Relaxed crystal structures

TiAlAs2 (P63/mmc), relaxed in r2SCAN+rVV10:
{"group": "P6_3/mmc", "cell": {"a": 3.621, "c": 12.611}, "sites": [["Ti", "2a", 0, 0, 0], ["Al", "2b", 0, 0, 0.25], ["As", "4f", "1/3", "2/3", 0.1229]]}

TiAlAs2 (P3m1), relaxed in r2SCAN+rVV10:
{"group": "P3m1", "cell": {"a": 3.79, "c": 6.557}, "sites": [["Ti", "1a", 0, 0, 0], ["As", "1b", "1/3", "2/3", 0.202], ["Al", "1b", "1/3", "2/3", 0.5655], ["As", "1c", "2/3", "1/3", 0.733]]}

TiAlAs2 (P3m1), relaxed in r2SCAN+rVV10:
{"group": "P3m1", "cell": {"a": 3.835, "c": 124.658}, "sites": [["As", "1a", 0, 0, 0], ["As", "1a", 0, 0, 0.0487], ["As", "1a", 0, 0, 0.0947], ["As", "1a", 0, 0, 0.1408], ["As", "1a", 0, 0, 0.1868], ["As", "1a", 0, 0, 0.2328], ["As", "1a", 0, 0, 0.2788], ["As", "1a", 0, 0, 0.3248], ["As", "1a", 0, 0, 0.3708], ["As", "1a", 0, 0, 0.4167], ["As", "1a", 0, 0, 0.4625], ["As", "1b", "1/3", "2/3", 0.0256], ["As", "1c", "2/3", "1/3", 0.0718], ["As", "1b", "1/3", "2/3", 0.1177], ["As", "1c", "2/3", "1/3", 0.1638], ["As", "1b", "1/3", "2/3", 0.2098], ["As", "1c", "2/3", "1/3", 0.2558], ["As", "1b", "1/3", "2/3", 0.3018], ["As", "1c", "2/3", "1/3", 0.3478], ["As", "1b", "1/3", "2/3", 0.3938], ["As", "1c", "2/3", "1/3", 0.4396], ["Ti", "1c", "2/3", "1/3", 0.0143], ["Ti", "1c", "2/3", "1/3", 0.0378], ["Ti", "1b", "1/3", "2/3", 0.0596], ["Ti", "1b", "1/3", "2/3", 0.0839], ["Ti", "1c", "2/3", "1/3", 0.1056], ["Ti", "1c", "2/3", "1/3", 0.1299], ["Ti", "1b", "1/3", "2/3", 0.1516], ["Ti", "1b", "1/3", "2/3", 0.176], ["Ti", "1c", "2/3", "1/3", 0.1976], ["Ti", "1c", "2/3", "1/3", 0.222], ["Ti", "1b", "1/3", "2/3", 0.2436], ["Ti", "1b", "1/3", "2/3", 0.268], ["Ti", "1c", "2/3", "1/3", 0.2896], ["Ti", "1c", "2/3", "1/3", 0.314], ["Ti", "1b", "1/3", "2/3", 0.3356], ["Ti", "1b", "1/3", "2/3", 0.36], ["Ti", "1c", "2/3", "1/3", 0.3816], ["Ti", "1c", "2/3", "1/3", 0.406], ["Ti", "1b", "1/3", "2/3", 0.4277], ["Ti", "1b", "1/3", "2/3", 0.4519], ["Al", "1a", 0, 0, 0.4821], ["As", "1b", "1/3", "2/3", 0.4894], ["Al", "1b", "1/3", "2/3", 0.5089], ["As", "1a", 0, 0, 0.5163], ["Al", "1a", 0, 0, 0.5358], ["As", "1c", "2/3", "1/3", 0.5431], ["Al", "1c", "2/3", "1/3", 0.5626], ["As", "1b", "1/3", "2/3", 0.5699], ["Al", "1b", "1/3", "2/3", 0.5895], ["As", "1a", 0, 0, 0.5968], ["Al", "1a", 0, 0, 0.6163], ["As", "1c", "2/3", "1/3", 0.6236], ["Al", "1c", "2/3", "1/3", 0.6431], ["As", "1b", "1/3", "2/3", 0.6504], ["Al", "1b", "1/3", "2/3", 0.67], ["As", "1a", 0, 0, 0.6772], ["Al", "1a", 0, 0, 0.6968], ["As", "1c", "2/3", "1/3", 0.7041], ["Al", "1c", "2/3", "1/3", 0.7236], ["As", "1b", "1/3", "2/3", 0.7309], ["Al", "1b", "1/3", "2/3", 0.7504], ["As", "1a", 0, 0, 0.7577], ["Al", "1a", 0, 0, 0.7773], ["As", "1c", "2/3", "1/3", 0.7846], ["Al", "1c", "2/3", "1/3", 0.8041], ["As", "1b", "1/3", "2/3", 0.8114], ["Al", "1b", "1/3", "2/3", 0.8309], ["As", "1a", 0, 0, 0.8382], ["Al", "1a", 0, 0, 0.8578], ["As", "1c", "2/3", "1/3", 0.8651], ["Al", "1c", "2/3", "1/3", 0.8846], ["As", "1b", "1/3", "2/3", 0.8919], ["Al", "1b", "1/3", "2/3", 0.9114], ["As", "1a", 0, 0, 0.9187], ["Al", "1a", 0, 0, 0.9383], ["As", "1c", "2/3", "1/3", 0.9456], ["Al", "1c", "2/3", "1/3", 0.9651], ["As", "1b", "1/3", "2/3", 0.9724], ["Al", "1b", "1/3", "2/3", 0.9919]]}

TiAlAs2 (Pmn21), relaxed in r2SCAN+rVV10:
{"group": "Pmn2_1", "cell": {"a": 3.844, "b": 71.442, "c": 5.848}, "sites": [["Ti", "2a", 0, 0.0222, 0.0071], ["Ti", "2a", 0, 0.0222, 0.5069], ["Ti", "2a", 0.5, 0.0664, 0.0071], ["Ti", "2a", 0.5, 0.0664, 0.5069], ["Ti", "2a", 0, 0.1107, 0.0071], ["Ti", "2a", 0, 0.1107, 0.507], ["Ti", "2a", 0.5, 0.1551, 0.006], ["Ti", "2a", 0.5, 0.1551, 0.5081], ["Ti", "2a", 0, 0.1991, 0.0081], ["Ti", "2a", 0, 0.1987, 0.5], ["As", "2a", 0.5, 0.0078, 0.757], ["As", "2a", 0.5, 0.0364, 0.257], ["As", "2a", 0, 0.0521, 0.757], ["As", "2a", 0, 0.0807, 0.257], ["As", "2a", 0.5, 0.0964, 0.7569], ["As", "2a", 0.5, 0.125, 0.2567], ["As", "2a", 0, 0.1407, 0.757], ["As", "2a", 0, 0.169, 0.2572], ["As", "2a", 0.5, 0.185, 0.7555], ["As", "2a", 0.5, 0.2122, 0.2508], ["As", "2a", 0, 0.2324, 0.7819], ["Al", "2a", 0.5, 0.2371, 0.5284], ["As", "2a", 0.5, 0.2637, 0.2671], ["Al", "2a", 0, 0.2617, 0.0131], ["As", "2a", 0, 0.2901, 0.7688], ["Al", "2a", 0.5, 0.2913, 0.5132], ["As", "2a", 0.5, 0.319, 0.2675], ["Al", "2a", 0, 0.3182, 0.0126], ["As", "2a", 0, 0.3463, 0.7683], ["Al", "2a", 0.5, 0.3467, 0.5131], ["As", "2a", 0.5, 0.3746, 0.2679], ["Al", "2a", 0, 0.3743, 0.0128], ["As", "2a", 0, 0.4023, 0.7681], ["Al", "2a", 0.5, 0.4024, 0.513], ["As", "2a", 0.5, 0.4303, 0.268], ["Al", "2a", 0, 0.4302, 0.0129], ["As", "2a", 0, 0.4581, 0.7681], ["Al", "2a", 0.5, 0.4582, 0.5129], ["As", "2a", 0.5, 0.4861, 0.2681], ["Al", "2a", 0, 0.486, 0.0129]]}

TiAlAs2 (Cmc21), relaxed in r2SCAN+rVV10:
{"group": "Cmc2_1", "cell": {"a": 3.835, "b": 14.187, "c": 5.867}, "sites": [["Ti", "4a", 0, 0.0019, 0], ["As", "4a", 0, 0.5673, 0.2477], ["As", "4a", 0, 0.1656, 0.7779], ["Al", "4a", 0, 0.6941, 0.5267]]}

TiAlAs2 (Pnma), relaxed in r2SCAN+rVV10:
{"group": "Pnma", "cell": {"a": 13.112, "b": 3.746, "c": 6.242}, "sites": [["Ti", "4c", 0.1295, 0.25, 1.0011], ["As", "4c", 0.7656, 0.25, 0.1812], ["As", "4c", 0.9552, 0.25, 0.7465], ["Al", "4c", 0.4275, 0.25, 0.1453]]}

TiAlAs2 (Pnnm), relaxed in r2SCAN+rVV10:
{"group": "Pnnm", "cell": {"a": 5.862, "b": 63.527, "c": 3.824}, "sites": [["Ti", "2a", 0, 0, 0], ["Ti", "4g", -0.0036, 0.1, 0], ["Ti", "4g", -0.0002, 0.4484, 0], ["Ti", "4g", 0.4964, 0.5492, 0], ["Ti", "4g", 0.4946, 0.9013, 0], ["Al", "2d", 0, 0.5, 0.5], ["Al", "4g", -0.0081, 0.1702, 0], ["Al", "4g", -0.0077, 0.2336, 0], ["Al", "4g", -0.0081, 0.2962, 0], ["Al", "4g", 0.0234, 0.6428, 0], ["As", "4g", 0.2234, 0.1374, 0], ["As", "4g", 0.2398, 0.4834, 0], ["As", "4g", 0.2358, 0.202, 0], ["As", "4g", 0.2447, 0.9341, 0], ["As", "4g", 0.2367, 0.265, 0], ["As", "4g", 0.2374, 0.3273, 0], ["As", "4g", 0.2549, 0.5839, 0], ["As", "4g", 0.2581, 0.0338, 0], ["As", "4g", 0.2516, 0.3854, 0]]}
